Relaxed structures: Fm-3m Pt(100) on I4/m Ti4O5(100)

14 cells of Pt(100) on 4 of Ti4O5(100), with [001] along [01-1]; the film is strained by +4.1% and −3.2% in the plane and −0.8% along its normal. The learned potential PET-MAD placed the film on the substrate, for up to three pairs of terminations. DFT then relaxed up to 6 Å on each side of the interface, with the rest of the substrate held and the rest of the film rigid, and the same atoms of each slab alone.

The interface (O80Pt84Ti64), relaxed in r2SCAN+rVV10:
228
Lattice="4.1433 6.5905 0 -12.4298 6.5905 0 0 0 38.4" pbc="T T F"
O -8.297 6.393 7.174
O -4.154 6.393 7.174
O -0.011 6.393 7.174
O -8.297 12.983 7.174
O -6.219 4.443 7.609
O -2.076 4.443 7.609
O 2.067 4.443 7.609
O -6.219 11.034 7.609
Ti -8.293 4.641 7.774
Ti -4.15 4.641 7.774
Ti -0.007 4.641 7.774
Ti -8.293 11.231 7.774
O -4.145 2.63 8.114
O -0.002 2.63 8.114
O -8.288 9.22 8.114
O -4.145 9.22 8.114
Ti -2.074 2.627 8.465
Ti -10.361 9.217 8.465
Ti -6.217 9.217 8.465
Ti -2.074 9.217 8.465
Ti -0.004 0.728 8.72
Ti -8.291 7.319 8.72
Ti -4.148 7.319 8.72
Ti -0.004 7.319 8.72
O -10.364 7.216 9.004
O -6.221 7.216 9.004
O -2.077 7.216 9.004
O 2.066 7.216 9.004
Ti -6.219 5.144 9.619
Ti -2.076 5.144 9.619
Ti 2.067 5.144 9.619
O -8.291 5.324 9.61
O -4.148 5.324 9.61
O -0.005 5.324 9.61
Ti -6.219 11.734 9.619
O -8.291 11.915 9.61
O -2.074 3.25 10.257
O -10.36 9.84 10.257
O -6.217 9.84 10.257
O -2.074 9.84 10.257
O -0.001 1.234 10.83
O -8.288 7.824 10.83
O -4.144 7.824 10.83
O -0.001 7.824 10.83
Ti -2.073 1.39 11
Ti -10.36 7.981 11
Ti -6.216 7.981 11
Ti -2.073 7.981 11
O -10.354 6.01 11.584
O -6.211 6.01 11.584
O -2.068 6.01 11.584
O 2.076 6.01 11.584
Ti -8.282 5.874 11.667
Ti -4.139 5.874 11.667
Ti 0.004 5.874 11.667
Ti -8.282 12.464 11.667
Ti -6.218 4.013 12.103
Ti -2.074 4.012 12.103
Ti 2.069 4.012 12.103
Ti -6.218 10.603 12.103
O -4.143 3.894 12.294
O 0 3.894 12.294
O -8.287 10.485 12.294
O -4.143 10.485 12.294
Ti 0 1.87 12.833
Ti -8.287 8.461 12.833
Ti -4.143 8.461 12.833
Ti 0 8.461 12.833
O -2.072 2.041 12.949
O -10.358 8.631 12.949
O -6.215 8.631 12.949
O -2.072 8.631 12.949
O 0 0 13.548
O -8.287 6.59 13.548
O -4.143 6.59 13.548
O 0 6.59 13.548
O -6.215 4.55 14.148
O -2.072 4.55 14.148
O 2.072 4.55 14.148
O -6.215 11.14 14.148
Ti -8.305 4.743 14.175
Ti -4.144 4.767 14.17
Ti 0.01 4.761 14.177
Ti -8.285 11.337 14.194
O -4.17 2.715 14.773
O 0.014 2.71 14.762
O -8.265 9.285 14.785
O -4.187 9.303 14.78
Ti -2.143 9.13 14.929
Ti -2.088 2.564 14.99
Ti -10.321 9.154 14.989
Ti -6.229 9.188 15.015
Ti -0.008 0.77 15.482
O -10.405 7.102 15.482
O 2.114 7.127 15.466
O -1.99 7.232 15.534
Ti -8.388 7.305 15.49
O -6.231 7.215 15.618
Ti -4.074 7.381 15.589
Ti 0.121 7.392 15.577
Ti 2.029 5.153 16.14
O -8.327 5.339 16.121
Ti -2.066 5.347 16.136
O -4.13 5.415 16.126
O 0.014 5.424 16.133
Ti -6.239 11.657 16.149
Ti -6.199 5.234 16.175
O -8.3 12.007 16.155
O -6.221 3.421 16.623
O -1.966 3.448 16.776
O 2.08 3.393 16.817
O -6.272 9.902 16.881
Ti -10.311 8.126 17.32
Ti -2.064 1.526 17.351
O -8.381 7.595 17.5
O -4.168 8 17.546
Ti -6.134 8.072 17.524
Ti -2.11 8.234 17.484
O 0.048 1.3 17.563
O 0.06 7.98 17.743
O -10.46 5.893 18.039
O -6.426 5.924 18.054
O 2.111 6.049 18.092
O -1.83 6.182 18.108
Ti -8.318 12.675 18.529
Ti -1.728 4.154 18.637
O -8.365 10.818 18.638
Ti -8.437 5.903 18.722
O 0.254 4.168 18.764
O -3.692 4.53 18.811
O -4.527 10.635 18.781
O -1.83 9.69 18.982
O -1.934 2.306 19.163
Ti 0.138 6.159 19.206
O -10.232 8.827 19.176
O -6.806 8.781 19.2
Ti -6.492 10.652 19.347
Ti 2.189 4.279 19.356
Ti -4.059 2.7 19.462
Ti 0.147 2.325 19.595
Ti -5.614 5.011 19.598
Ti -3.009 6.261 19.751
Ti -3.571 9.277 19.828
Ti -8.51 8.466 20.149
Pt 3.987 6.429 20.902
Pt -9.897 6.093 21.003
Pt -7.25 6.444 21.075
Pt -4.703 7.351 21.225
Pt -1.379 5.062 21.267
Pt 1.304 5.801 21.357
Pt -1.882 7.784 21.383
Pt -3.411 1.81 21.586
Pt -4.06 4.548 21.626
Pt -7.943 10.38 21.564
Pt 1.832 3.173 21.655
Pt -6.666 3.894 21.729
Pt -5.245 10.124 21.696
Pt -0.739 2.392 21.777
Pt -8.835 8.044 22.788
Pt -5.685 5.882 23.45
Pt -11.444 7.655 23.403
Pt -8.331 5.414 23.511
Pt -2.982 6.254 23.488
Pt -0.326 6.756 23.516
Pt 2.375 7.243 23.534
Pt -6.327 8.535 23.488
Pt -5.067 2.905 23.618
Pt -2.4 3.512 23.579
Pt 0.249 4.098 23.607
Pt -3.623 8.916 23.553
Pt -9.488 11.192 23.607
Pt -6.812 11.585 23.575
Pt -6.713 4.192 25.438
Pt -9.91 6.623 25.432
Pt -7.31 7.026 25.444
Pt -10.489 9.338 25.404
Pt -7.882 9.791 25.413
Pt -5.225 10.292 25.441
Pt -3.419 1.834 25.498
Pt -0.717 2.298 25.463
Pt -4.052 4.681 25.478
Pt -1.375 5.138 25.503
Pt 1.315 5.625 25.52
Pt -4.658 7.443 25.503
Pt -1.974 7.919 25.503
Pt -8.418 12.698 25.504
Pt -5.059 3.012 27.395
Pt -2.395 3.483 27.395
Pt 0.268 3.954 27.395
Pt -8.314 5.366 27.395
Pt -5.651 5.837 27.395
Pt -2.987 6.308 27.395
Pt -0.324 6.778 27.395
Pt 2.34 7.249 27.395
Pt -11.57 7.72 27.395
Pt -8.906 8.191 27.395
Pt -6.243 8.661 27.395
Pt -3.579 9.132 27.395
Pt -9.498 11.015 27.395
Pt -6.835 11.486 27.395
Pt -3.431 1.837 29.339
Pt -0.767 2.307 29.339
Pt -6.686 4.19 29.339
Pt -4.023 4.661 29.339
Pt -1.359 5.132 29.339
Pt 1.304 5.602 29.339
Pt -9.942 6.544 29.339
Pt -7.278 7.015 29.339
Pt -4.615 7.486 29.339
Pt -1.951 7.956 29.339
Pt -10.534 9.368 29.339
Pt -7.87 9.839 29.339
Pt -5.207 10.31 29.339
Pt -8.462 12.664 29.339
Pt -5.059 3.016 31.237
Pt -2.395 3.487 31.237
Pt 0.268 3.958 31.237
Pt -8.314 5.37 31.237
Pt -5.651 5.841 31.237
Pt -2.987 6.311 31.237
Pt -0.324 6.782 31.237
Pt 2.34 7.253 31.237
Pt -11.57 7.724 31.237
Pt -8.906 8.194 31.237
Pt -6.243 8.665 31.237
Pt -3.579 9.136 31.237
Pt -9.498 11.019 31.237
Pt -6.835 11.49 31.237

The strained slab of Fm-3m Pt(100) alone (Pt84), relaxed in r2SCAN+rVV10:
84
Lattice="4.1433 6.5905 0 -12.4298 6.5905 0 0 0 23.04" pbc="T T F"
Pt -0.865 2.214 6.745
Pt -6.785 4.098 6.745
Pt -4.121 4.569 6.745
Pt -1.458 5.04 6.745
Pt 1.206 5.511 6.745
Pt -10.04 6.451 6.745
Pt -7.377 6.922 6.745
Pt -4.713 7.392 6.745
Pt -2.049 7.862 6.745
Pt 0.615 8.333 6.745
Pt -10.632 9.275 6.745
Pt -7.968 9.746 6.745
Pt -5.304 10.217 6.745
Pt -8.56 12.57 6.745
Pt -5.156 2.92 8.633
Pt -2.492 3.391 8.634
Pt 0.171 3.861 8.634
Pt -8.411 5.273 8.634
Pt -5.748 5.744 8.635
Pt -3.084 6.215 8.635
Pt -0.421 6.686 8.635
Pt 2.243 7.156 8.635
Pt -11.667 7.627 8.635
Pt -9.003 8.098 8.635
Pt -6.339 8.568 8.634
Pt -3.676 9.039 8.634
Pt -9.595 10.922 8.634
Pt -6.931 11.393 8.634
Pt -0.863 2.213 10.561
Pt -6.782 4.095 10.561
Pt -4.119 4.566 10.561
Pt -1.456 5.037 10.561
Pt 1.208 5.508 10.561
Pt -10.038 6.449 10.561
Pt -7.374 6.92 10.561
Pt -4.711 7.391 10.561
Pt -2.047 7.862 10.561
Pt 0.616 8.332 10.561
Pt -10.63 9.274 10.561
Pt -7.966 9.744 10.561
Pt -5.303 10.215 10.561
Pt -8.558 12.569 10.561
Pt -5.154 2.918 12.491
Pt -2.49 3.388 12.491
Pt 0.173 3.859 12.491
Pt -8.409 5.271 12.491
Pt -5.746 5.742 12.491
Pt -3.082 6.213 12.491
Pt -0.419 6.684 12.491
Pt 2.245 7.154 12.491
Pt -11.665 7.625 12.491
Pt -9.001 8.096 12.491
Pt -6.338 8.567 12.491
Pt -3.674 9.037 12.491
Pt -9.593 10.92 12.491
Pt -6.93 11.391 12.491
Pt -0.862 2.213 14.435
Pt -6.781 4.096 14.435
Pt -4.118 4.566 14.435
Pt -1.454 5.037 14.435
Pt 1.209 5.508 14.435
Pt -10.037 6.449 14.435
Pt -7.373 6.92 14.435
Pt -4.71 7.391 14.435
Pt -2.046 7.861 14.435
Pt 0.617 8.332 14.435
Pt -10.629 9.274 14.435
Pt -7.965 9.744 14.435
Pt -5.302 10.215 14.435
Pt -8.557 12.569 14.435
Pt -5.154 2.921 16.333
Pt -2.49 3.392 16.333
Pt 0.173 3.863 16.333
Pt -8.409 5.275 16.333
Pt -5.746 5.746 16.333
Pt -3.082 6.217 16.333
Pt -0.419 6.687 16.333
Pt 2.245 7.158 16.333
Pt -11.665 7.629 16.333
Pt -9.001 8.1 16.333
Pt -6.338 8.57 16.333
Pt -3.674 9.041 16.333
Pt -9.593 10.924 16.333
Pt -6.929 11.395 16.333

The interface (O80Pt84Ti64), relaxed in r2SCAN+rVV10:
228
Lattice="4.1433 6.5905 0 -12.4298 6.5905 0 0 0 38.4" pbc="T T F"
O -10.361 6.991 7.03
O -6.218 6.991 7.03
O -2.074 6.991 7.03
O 2.069 6.991 7.03
Ti -0.006 0.382 7.285
Ti -8.293 6.973 7.285
Ti -4.15 6.973 7.285
Ti -0.006 6.973 7.285
O -8.303 5.044 7.524
O -4.16 5.044 7.524
O -0.017 5.044 7.524
O -8.303 11.634 7.524
Ti -6.231 4.974 7.829
Ti -2.087 4.974 7.829
Ti 2.056 4.974 7.829
Ti -6.231 11.565 7.829
O -2.083 3.113 8.304
O -10.369 9.703 8.304
O -6.226 9.703 8.304
O -2.083 9.703 8.304
Ti -2.074 1.313 8.904
Ti -10.361 7.903 8.904
Ti -6.217 7.903 8.904
Ti -2.074 7.903 8.904
O -0.001 1.316 9.018
O -8.287 7.907 9.018
O -4.144 7.906 9.018
O 0 7.906 9.018
Ti -8.275 5.826 9.55
Ti -4.132 5.826 9.55
Ti 0.011 5.826 9.55
Ti -8.275 12.417 9.55
O -10.347 5.963 9.668
O -6.203 5.963 9.668
O -2.06 5.963 9.668
O 2.083 5.963 9.668
Ti -6.222 3.972 10.132
Ti -2.079 3.972 10.132
Ti 2.065 3.972 10.132
Ti -6.222 10.562 10.132
O -4.149 3.885 10.383
O -0.005 3.885 10.383
O -8.292 10.475 10.383
O -4.149 10.475 10.383
O -2.074 2.007 10.933
O -10.36 8.598 10.933
O -6.217 8.598 10.933
O -2.074 8.598 10.933
Ti 0 1.8 11.001
Ti -8.287 8.391 11.001
Ti -4.143 8.391 11.001
Ti 0 8.391 11.001
O -8.286 6.523 11.567
O -4.143 6.523 11.567
O 0 6.523 11.567
O -8.286 13.113 11.567
O -6.215 4.55 12.194
O -2.072 4.55 12.194
O 2.072 4.55 12.194
O -6.215 11.14 12.194
Ti -8.287 4.72 12.311
Ti -4.143 4.72 12.311
Ti 0 4.72 12.311
Ti -8.287 11.311 12.311
O -4.143 2.696 12.85
O 0 2.696 12.85
O -8.287 9.287 12.85
O -4.143 9.287 12.85
Ti -2.072 2.579 13.02
Ti -10.358 9.17 13.02
Ti -6.215 9.17 13.02
Ti -2.072 9.17 13.02
Ti 0 0.716 13.466
Ti -8.287 7.306 13.466
Ti -4.143 7.306 13.466
Ti 0 7.306 13.466
O -10.358 7.189 13.636
O -6.215 7.189 13.636
O -2.072 7.189 13.636
O 2.072 7.189 13.636
Ti -6.268 11.781 14.141
Ti -6.207 5.18 14.173
Ti -2.08 5.171 14.155
Ti 2.06 5.175 14.17
O -8.306 5.293 14.231
O -4.144 5.346 14.307
O -0.009 5.33 14.279
O -8.316 11.937 14.309
O -6.206 3.323 14.883
O -2.09 3.327 14.902
O 2.063 3.334 14.895
O -6.245 9.963 14.889
O -8.268 7.853 15.523
Ti -6.178 8.111 15.483
O -0.003 1.254 15.575
Ti -2.078 1.468 15.565
O -0.001 7.823 15.558
O -4.136 7.874 15.566
Ti -10.361 8.077 15.582
Ti -2.075 8.057 15.56
O -10.335 6.026 16.08
O -6.225 6.031 16.113
O -2.098 5.979 16.084
O 2.089 5.99 16.127
Ti -8.266 5.832 16.169
Ti 0.005 5.808 16.284
Ti -4.199 5.86 16.313
Ti -8.232 12.431 16.343
O -4.134 3.93 16.823
O -0.046 3.91 16.756
Ti -6.161 4.026 16.781
Ti -2.101 4.007 16.839
Ti 2.013 4.014 16.833
O -8.352 10.52 16.845
O -4.171 10.566 16.762
Ti -6.306 10.659 16.828
O -6.216 8.674 17.42
Ti -8.239 8.471 17.511
O -2.104 8.685 17.528
O -2.104 2.042 17.563
Ti 0.044 2.05 17.576
Ti -0.098 8.466 17.566
O -10.316 8.695 17.588
Ti -4.167 8.722 17.596
O -8.295 6.59 17.986
O -0.06 6.593 18
O -12.278 6.731 18.044
O -4.025 6.805 18.017
O -6.435 4.585 18.616
O -6.197 11.405 18.644
O 1.778 4.505 18.705
O -2.003 4.753 18.694
O -4.019 2.758 19.186
O -0.285 2.922 19.168
O -7.983 9.248 19.183
O -4.471 9.658 19.205
Ti -8.246 5.029 19.263
Ti -2.962 6.123 19.531
Ti 0.006 4.899 19.58
Ti -2.125 2.306 19.85
Ti -11.387 6.206 19.761
Ti -9.674 9.841 19.818
Ti -5.374 3.851 20.024
Ti -6.303 9.788 20.095
Pt -10.322 7.92 21.305
Pt -4.384 5.687 21.45
Pt 1.019 6.86 21.371
Pt -0.547 0.824 21.493
Pt -9.721 5.162 21.546
Pt -7.119 5.477 21.468
Pt -1.597 6.421 21.471
Pt -8.274 11.269 21.46
Pt -4.908 8.363 21.634
Pt -2.275 9.049 21.618
Pt -1.122 3.669 21.725
Pt 1.494 4.157 21.72
Pt -7.595 8.184 21.7
Pt -3.677 2.99 21.853
Pt -9.231 9.419 23.524
Pt -6.59 9.943 23.496
Pt -3.943 10.284 23.451
Pt 0.557 2.336 23.576
Pt -5.434 4.198 23.608
Pt 2.623 5.699 23.613
Pt -11.313 6.189 23.554
Pt -8.672 6.572 23.629
Pt -5.972 6.921 23.603
Pt -3.293 7.44 23.614
Pt -2.087 1.816 23.667
Pt -2.73 4.751 23.666
Pt -0.064 5.285 23.652
Pt -0.644 7.952 23.664
Pt 1.598 3.972 25.516
Pt -7.05 5.376 25.53
Pt -10.239 7.759 25.547
Pt -7.584 8.256 25.507
Pt -4.951 8.708 25.498
Pt -8.182 11.054 25.529
Pt -5.539 11.484 25.509
Pt -0.465 0.691 25.559
Pt -3.757 3.054 25.567
Pt -1.07 3.524 25.552
Pt -4.384 5.862 25.57
Pt -1.701 6.355 25.589
Pt 0.995 6.81 25.6
Pt -2.307 9.17 25.555
Pt -2.127 1.87 27.469
Pt 0.536 2.341 27.469
Pt -5.383 4.224 27.469
Pt -2.719 4.695 27.469
Pt -0.056 5.166 27.469
Pt 2.608 5.636 27.469
Pt -11.302 6.107 27.469
Pt -8.638 6.578 27.469
Pt -5.975 7.049 27.469
Pt -3.311 7.519 27.469
Pt -0.648 7.99 27.469
Pt -9.23 9.402 27.469
Pt -6.566 9.873 27.469
Pt -3.903 10.344 27.469
Pt -0.499 0.695 29.413
Pt -3.755 3.048 29.413
Pt -1.091 3.519 29.413
Pt 1.573 3.99 29.413
Pt -7.01 5.402 29.413
Pt -4.346 5.873 29.413
Pt -1.683 6.344 29.413
Pt 0.981 6.814 29.413
Pt -10.265 7.756 29.413
Pt -7.602 8.227 29.413
Pt -4.938 8.697 29.413
Pt -2.275 9.168 29.413
Pt -8.194 11.051 29.413
Pt -5.53 11.522 29.413
Pt -2.127 1.874 31.312
Pt 0.536 2.345 31.312
Pt -5.383 4.228 31.312
Pt -2.719 4.699 31.312
Pt -0.055 5.169 31.312
Pt 2.608 5.64 31.312
Pt -11.302 6.111 31.312
Pt -8.638 6.582 31.312
Pt -5.974 7.052 31.312
Pt -3.311 7.523 31.312
Pt -0.647 7.994 31.312
Pt -9.23 9.406 31.312
Pt -6.566 9.877 31.312
Pt -3.903 10.348 31.312

The interface (O80Pt84Ti64), relaxed in r2SCAN+rVV10:
228
Lattice="4.1433 6.5905 0 -12.4298 6.5905 0 0 0 38.4" pbc="T T F"
O -6.465 4.513 7.071
O -2.321 4.513 7.071
O 1.822 4.513 7.071
O -6.465 11.104 7.071
Ti -8.58 4.612 7.424
Ti -4.436 4.612 7.424
Ti -0.293 4.612 7.424
Ti -8.58 11.202 7.424
O -4.321 2.59 7.719
O -0.178 2.59 7.719
O -8.464 9.181 7.719
O -4.321 9.181 7.719
Ti -2.221 2.771 8.069
Ti -10.508 9.362 8.069
Ti -6.365 9.362 8.069
Ti -2.221 9.362 8.069
Ti -0.199 0.749 8.536
O -10.559 7.338 8.533
Ti -8.485 7.339 8.536
O -6.416 7.338 8.533
Ti -4.342 7.339 8.536
O -2.273 7.338 8.533
Ti -0.199 7.339 8.536
O 1.871 7.338 8.533
Ti -6.25 5.277 9.057
Ti -2.106 5.277 9.057
Ti 2.037 5.277 9.057
Ti -6.25 11.868 9.057
O -8.328 5.342 9.288
O -4.184 5.342 9.288
O -0.041 5.342 9.288
O -8.328 11.932 9.288
O -2.225 3.343 9.879
O 1.918 3.343 9.879
O -6.368 9.934 9.879
O -2.225 9.934 9.879
O -0.224 1.314 10.483
O -8.511 7.905 10.483
O -4.368 7.905 10.483
O -0.224 7.905 10.483
Ti -2.314 1.406 10.618
Ti -10.601 7.996 10.618
Ti -6.458 7.996 10.618
Ti -2.314 7.996 10.618
O -10.389 5.955 11.124
O -6.246 5.955 11.124
O -2.102 5.955 11.124
O 2.041 5.955 11.124
Ti -8.302 5.976 11.279
Ti -4.158 5.976 11.279
Ti -0.015 5.976 11.279
Ti -8.302 12.567 11.279
Ti -6.319 3.962 11.745
Ti -2.176 3.962 11.745
Ti 1.967 3.962 11.745
Ti -6.319 10.553 11.745
O -4.229 3.96 11.917
O -0.086 3.96 11.917
O -8.372 10.55 11.917
O -4.229 10.55 11.917
Ti 0 1.87 12.462
Ti -8.287 8.461 12.462
Ti -4.143 8.461 12.462
Ti 0 8.461 12.462
O -2.072 2.041 12.579
O -10.358 8.631 12.579
O -6.215 8.631 12.579
O -2.072 8.631 12.579
O 0 0 13.178
O -8.287 6.59 13.178
O -4.143 6.59 13.178
O 0 6.59 13.178
O -6.215 4.55 13.777
O -2.072 4.55 13.777
O 2.072 4.55 13.777
O -6.215 11.14 13.777
Ti -8.287 4.72 13.894
Ti -4.143 4.72 13.894
Ti 0 4.72 13.894
Ti -8.287 11.311 13.894
O -4.162 2.714 14.409
O -0.015 2.715 14.406
O -8.301 9.308 14.409
O -4.161 9.306 14.403
Ti -2.095 2.589 14.624
Ti -10.377 9.181 14.62
Ti -6.238 9.188 14.628
Ti -2.094 9.181 14.625
Ti -4.136 7.341 15.049
Ti -0.015 0.766 15.087
Ti -8.296 7.355 15.08
Ti 0.011 7.358 15.102
O 2.069 7.146 15.197
O -10.369 7.163 15.205
O -6.216 7.157 15.212
O -2.072 7.161 15.223
Ti -6.225 5.128 15.778
Ti -2.083 5.129 15.767
Ti 2.047 5.111 15.792
Ti -6.252 11.74 15.752
O -8.301 5.401 15.882
O -4.148 5.393 15.881
O -0.008 5.395 15.898
O -8.31 11.992 15.893
O -6.23 3.39 16.453
O -2.081 3.389 16.459
O 2.048 3.374 16.453
O -6.221 10.001 16.465
Ti -2.095 1.598 17.027
O -4.167 7.872 16.967
Ti -6.223 8.203 17.033
O -0.024 1.295 17.086
O -8.282 7.882 17.072
O -0.022 7.871 17.126
Ti -10.373 8.192 17.059
Ti -2.104 8.207 17.061
O -6.221 5.845 17.821
O -10.389 5.949 17.774
O -2.067 5.9 17.788
O 2.049 5.852 17.802
Ti -8.316 5.907 17.983
Ti -0.011 5.885 18.025
Ti -4.129 5.991 18.001
Ti -8.312 12.554 18
O -4.189 10.705 18.726
O -8.289 10.762 18.7
O -0.037 4.091 18.771
O -4.121 4.185 18.79
O -2.135 2.37 18.9
O -10.273 8.993 18.899
O -6.306 8.958 18.889
O -2.017 9.062 18.922
Ti -6.235 10.907 19.147
Ti -2.116 4.403 19.33
O -4.111 7.103 19.324
Ti -4.127 2.222 19.406
Ti -6.181 4.369 19.364
O -8.311 6.916 19.45
O -0.126 0.378 19.503
O 0.057 6.865 19.518
Ti -8.305 8.85 19.454
Ti -0.139 2.299 19.596
Ti 2.101 4.324 19.552
Ti -4.201 8.946 19.787
Pt 0.589 5.768 21.401
Pt 3.243 6.102 21.36
Pt -2.178 5.498 21.489
Pt -5.985 10.717 21.486
Pt 1.113 3.035 21.63
Pt -7.447 4.455 21.565
Pt -4.898 5.115 21.59
Pt -8.012 7.339 21.596
Pt -8.65 10.029 21.573
Pt -4.237 2.417 21.677
Pt -1.54 2.823 21.657
Pt -10.717 6.842 21.745
Pt -5.376 7.885 21.742
Pt -2.716 8.284 21.753
Pt 1.56 7.608 23.436
Pt 2.154 4.881 23.466
Pt -1.045 7.103 23.512
Pt 0.038 1.429 23.554
Pt -5.838 3.397 23.649
Pt -3.166 3.907 23.631
Pt -0.498 4.39 23.598
Pt -9.087 5.679 23.593
Pt -6.452 6.191 23.628
Pt -3.742 6.632 23.624
Pt -9.709 8.53 23.626
Pt -7.045 8.998 23.591
Pt -4.376 9.529 23.645
Pt -7.608 11.768 23.585
Pt -1.527 2.65 25.495
Pt 1.109 3.185 25.495
Pt 0.54 5.999 25.519
Pt 3.172 6.436 25.524
Pt -10.75 6.91 25.533
Pt -2.715 8.31 25.537
Pt -0.044 8.775 25.52
Pt -8.689 10.22 25.504
Pt -6.022 10.662 25.546
Pt -7.492 4.551 25.561
Pt -4.811 5.032 25.558
Pt -2.121 5.511 25.556
Pt -8.074 7.373 25.554
Pt -5.399 7.855 25.557
Pt 0.072 1.5 27.454
Pt -5.847 3.383 27.454
Pt -3.183 3.854 27.454
Pt -0.52 4.325 27.454
Pt 2.143 4.796 27.454
Pt -9.102 5.737 27.454
Pt -6.439 6.208 27.454
Pt -3.775 6.679 27.454
Pt -1.112 7.149 27.454
Pt 1.552 7.62 27.454
Pt -9.694 8.562 27.454
Pt -7.031 9.033 27.454
Pt -4.367 9.503 27.454
Pt -7.623 11.857 27.454
Pt -1.556 2.678 29.398
Pt 1.108 3.149 29.398
Pt -7.474 4.561 29.398
Pt -4.811 5.032 29.398
Pt -2.147 5.503 29.398
Pt 0.516 5.974 29.398
Pt 3.18 6.444 29.398
Pt -10.73 6.915 29.398
Pt -8.066 7.386 29.398
Pt -5.403 7.857 29.398
Pt -2.739 8.327 29.398
Pt -0.076 8.798 29.398
Pt -8.658 10.21 29.398
Pt -5.995 10.681 29.398
Pt 0.072 1.504 31.297
Pt -5.847 3.387 31.297
Pt -3.183 3.858 31.297
Pt -0.52 4.329 31.297
Pt 2.144 4.8 31.297
Pt -9.102 5.741 31.297
Pt -6.439 6.212 31.297
Pt -3.775 6.682 31.297
Pt -1.112 7.153 31.297
Pt 1.552 7.624 31.297
Pt -9.694 8.566 31.297
Pt -7.031 9.036 31.297
Pt -4.367 9.507 31.297
Pt -7.623 11.861 31.297
